Relaxed structures: P63/mmc Cd(0001) on P42/mnm SnO2(100)

10 cells of Cd(0001) on 5 of SnO2(100), with [14-50] along [012]; the film is strained by +1.9% and −2.9% in the plane and +1.5% along its normal. The learned potential PET-MAD placed the film on the substrate, for up to three pairs of terminations. DFT then relaxed up to 6 Å on each side of the interface, with the rest of the substrate held and the rest of the film rigid, and the same atoms of each slab alone.

The interface (Cd50O80Sn40), relaxed in r2SCAN+rVV10:
170
Lattice="-6.4097 4.7519 0 -3.2048 -9.5039 0 0 0 46.08" pbc="T T F"
O -3.206 -7.779 6.801
O -6.411 -3.027 6.801
O -3.206 -3.027 6.801
O -6.41 1.725 6.801
O -3.206 1.725 6.801
Sn -4.808 -7.183 7.835
Sn -8.013 -2.431 7.835
Sn -4.808 -2.431 7.835
Sn -1.603 -2.431 7.835
Sn -4.808 2.321 7.835
O -6.41 -6.079 8.694
O -3.205 -6.079 8.694
O -6.41 -1.327 8.694
O -3.205 -1.327 8.694
O -6.41 3.425 8.694
O -8.013 -3.779 9.352
O -4.809 -3.779 9.352
O -1.604 -3.779 9.352
O -4.809 0.973 9.352
O -1.604 0.973 9.352
Sn -3.206 -9.499 10.237
Sn -6.411 -4.747 10.237
Sn -3.206 -4.747 10.237
Sn -6.411 0.005 10.237
Sn -3.206 0.005 10.237
O -8.013 -5.681 11.144
O -4.809 -5.681 11.144
O -8.013 -0.93 11.144
O -4.809 -0.93 11.144
O -1.604 -0.93 11.144
O -3.205 -8.053 11.696
O -6.41 -3.301 11.696
O -3.205 -3.301 11.696
O -6.41 1.451 11.696
O -3.205 1.451 11.696
Sn -4.807 -7.128 12.609
Sn -8.012 -2.376 12.609
Sn -4.807 -2.376 12.609
Sn -1.602 -2.376 12.609
Sn -4.807 2.376 12.609
O -6.41 -6.204 13.532
O -3.205 -6.204 13.532
O -6.41 -1.452 13.532
O -3.205 -1.452 13.532
O -6.41 3.3 13.532
O -8.012 -3.828 14.061
O -4.807 -3.828 14.061
O -1.602 -3.828 14.061
O -4.807 0.923 14.061
O -1.602 0.924 14.061
Sn -6.41 -4.752 14.984
Sn -3.205 -4.752 14.984
Sn -6.41 0 14.984
Sn -3.205 0 14.984
Sn 0 0 14.984
O -8.012 -5.676 15.908
O -4.807 -5.676 15.908
O -8.012 -0.924 15.908
O -4.807 -0.923 15.908
O -1.602 -0.923 15.908
O -3.205 -8.052 16.437
O -6.41 -3.299 16.437
O -3.205 -3.3 16.437
O -6.41 1.452 16.437
O -3.205 1.452 16.437
Sn -4.807 -7.128 17.36
Sn -8.012 -2.376 17.36
Sn -4.807 -2.376 17.36
Sn -1.602 -2.376 17.36
Sn -4.807 2.376 17.36
O -6.41 -6.204 18.284
O -3.205 -6.204 18.284
O -6.41 -1.452 18.284
O -3.205 -1.452 18.284
O -6.41 3.3 18.284
O -8.012 -3.828 18.813
O -4.807 -3.828 18.813
O -1.602 -3.828 18.813
O -4.807 0.923 18.813
O -1.602 0.924 18.813
Sn -6.41 -4.752 19.736
Sn -3.205 -4.752 19.736
Sn -6.41 0 19.736
Sn -3.205 0 19.736
Sn 0 0 19.736
O -1.606 -0.937 20.634
O -8.009 -5.655 20.667
O -4.812 -5.663 20.666
O -8.007 -0.937 20.663
O -4.804 -0.939 20.666
O -3.246 -8.071 21.217
O -6.408 -3.334 21.222
O -3.197 -3.333 21.213
O -6.374 1.434 21.221
O -3.203 1.458 21.234
Sn -4.832 -7.07 22.148
Sn -8.025 -2.43 22.099
Sn -4.804 -2.405 22.116
Sn -1.591 -2.387 22.059
Sn -4.777 2.446 22.138
O -3.172 -6.156 22.977
O -6.416 -1.456 23.023
O -3.189 -1.416 22.984
O -6.444 3.344 22.974
O -6.406 -6.105 23.127
O -4.796 1.059 23.646
O -8.094 -3.726 23.701
O -4.743 -3.71 23.69
O -1.567 -3.693 23.661
O -1.616 1.057 23.679
Sn -3.163 -4.787 24.427
Sn -6.374 -0.024 24.421
Sn -3.207 -0.033 24.43
Sn -0.033 -0.069 24.465
Sn -6.414 -4.708 24.777
O -8.203 -5.72 25.522
O -4.598 -5.601 25.54
O -4.792 -0.677 25.529
O -1.661 -0.698 25.545
O -7.925 -0.661 25.584
Cd -7.122 -2.511 26.939
Cd -5.475 2.633 27.454
Cd -3.839 -6.054 27.623
Cd -1.971 -1.224 27.766
Cd -7.732 0.651 27.817
Cd -4.946 -0.342 27.869
Cd -4.17 -3.16 28.133
Cd -2.958 -8.68 28.285
Cd -2.774 1.592 28.292
Cd -6.546 -4.97 28.388
Cd -2.05 -5.856 30.137
Cd -0.41 -1.11 30.49
Cd -5.603 -2.014 30.584
Cd -3.311 -0.154 30.872
Cd -6.23 0.799 30.936
Cd -4.856 -4.858 30.959
Cd -2.62 -3 31.035
Cd -4.001 2.742 30.961
Cd -4.267 -7.718 31.06
Cd -7.812 -3.843 31.063
Cd -3.074 -8.936 33.709
Cd -3.715 -6.084 33.709
Cd -6.6 -5.134 33.709
Cd -1.472 -4.184 33.709
Cd -4.356 -3.233 33.709
Cd -7.241 -2.283 33.709
Cd -2.113 -1.333 33.709
Cd -4.997 -0.382 33.709
Cd -2.754 1.519 33.709
Cd -5.638 2.469 33.709
Cd -4.234 -7.642 36.469
Cd -1.99 -5.741 36.469
Cd -4.875 -4.791 36.469
Cd -7.759 -3.84 36.469
Cd -2.632 -2.89 36.469
Cd -5.516 -1.94 36.469
Cd -0.388 -0.989 36.469
Cd -3.272 -0.039 36.469
Cd -6.157 0.912 36.469
Cd -3.913 2.812 36.469
Cd -3.08 -8.979 39.31
Cd -3.721 -6.128 39.31
Cd -6.605 -5.177 39.31
Cd -1.477 -4.227 39.31
Cd -4.362 -3.276 39.31
Cd -7.246 -2.326 39.31
Cd -2.118 -1.375 39.31
Cd -5.003 -0.425 39.31
Cd -2.759 1.476 39.31
Cd -5.644 2.426 39.31

The strained slab of P63/mmc Cd(0001) alone (Cd50), relaxed in r2SCAN+rVV10:
50
Lattice="-6.4097 4.7519 0 -3.2048 -9.5039 0 0 0 25.6" pbc="T T F"
Cd -3.154 -9.029 7.231
Cd -3.795 -6.178 7.227
Cd -6.68 -5.23 7.219
Cd -1.552 -4.277 7.225
Cd -4.437 -3.328 7.22
Cd -7.318 -2.378 7.205
Cd -2.192 -1.426 7.2
Cd -5.077 -0.477 7.219
Cd -2.834 1.423 7.209
Cd -5.717 2.375 7.222
Cd -4.289 -7.673 10.049
Cd -2.686 -2.921 10.048
Cd -5.571 -1.972 10.049
Cd -3.326 -0.071 10.049
Cd -6.211 0.878 10.049
Cd -2.045 -5.774 10.055
Cd -4.931 -4.822 10.054
Cd -7.813 -3.874 10.054
Cd -0.445 -1.021 10.053
Cd -3.968 2.778 10.052
Cd -3.128 -8.976 12.8
Cd -3.769 -6.125 12.8
Cd -6.654 -5.175 12.8
Cd -1.526 -4.224 12.8
Cd -4.41 -3.274 12.8
Cd -7.295 -2.323 12.8
Cd -2.167 -1.373 12.8
Cd -5.051 -0.423 12.8
Cd -2.808 1.478 12.8
Cd -5.692 2.429 12.8
Cd -4.288 -7.682 15.559
Cd -2.044 -5.782 15.559
Cd -4.929 -4.831 15.559
Cd -7.813 -3.881 15.559
Cd -2.685 -2.93 15.559
Cd -5.57 -1.98 15.559
Cd -0.442 -1.03 15.559
Cd -3.326 -0.079 15.559
Cd -6.211 0.871 15.559
Cd -3.967 2.772 15.559
Cd -3.134 -9.019 18.4
Cd -3.775 -6.168 18.4
Cd -6.659 -5.218 18.4
Cd -1.531 -4.267 18.4
Cd -4.416 -3.317 18.4
Cd -7.3 -2.366 18.4
Cd -2.172 -1.416 18.4
Cd -5.057 -0.466 18.4
Cd -2.813 1.435 18.4
Cd -5.698 2.385 18.4
